Relaxed structures from a DFT study of Si3Ge (P-4m2) with In on 4.17% of the Si sites (1.5×10²¹ cm⁻³); ordered alloy, periodic array of neutral dopants, site beside 2 Si and 2 Ge, at the undoped r2SCAN lattice

They can include metastable forms, forms that only their symmetry keeps from distorting, and reference structures, such as a clean host or a free molecule. Many lattices were held, and may come from another functional.

A doped cell (Ge8InSi23), relaxed in r2SCAN on the undoped crystal's lattice:
{"group": "Fmm2", "cell": {"a": 15.542, "b": 15.542, "c": 10.985}, "sites": [["Ge", "8d", 0.1235, 0, 0.3755], ["Ge", "8d", 0.1323, 0, 0.8829], ["Ge", "16e", 0.1259, 0.249, 0.8734], ["In", "4a", 0, 0, 0.7453], ["Si", "4a", 0, 0, 0.2473], ["Si", "8b", 0.25, 0.25, 0.247], ["Si", "8c", 0, 0.1234, 0.1251], ["Si", "8c", 0, 0.1343, 0.6168], ["Si", "8c", 0, 0.2474, 0.2471], ["Si", "8d", 0.2482, 0, 0.2482], ["Si", "16e", 0.1256, 0.1266, 0.5005], ["Si", "16e", 0.1263, 0.1255, 0.0048], ["Si", "16e", 0.2491, 0.1256, 0.6264]]}

A doped cell (Ge8InSi23), relaxed in r2SCAN on the undoped crystal's lattice:
{"group": "I-42m", "cell": {"a": 10.99, "c": 10.985}, "sites": [["Ge", "16j", 0.0006, 0.2522, 0.7521], ["In", "2b", 0, 0, 0.5], ["Si", "2a", 0, 0, 0], ["Si", "4c", 0, 0.5, 0], ["Si", "8i", 0.1233, 0.1233, 0.1226], ["Si", "8i", 0.1335, 0.1335, 0.63], ["Si", "8i", 0.2474, 0.2474, 0.0008], ["Si", "16j", 0.1235, 0.3749, 0.3792]]}
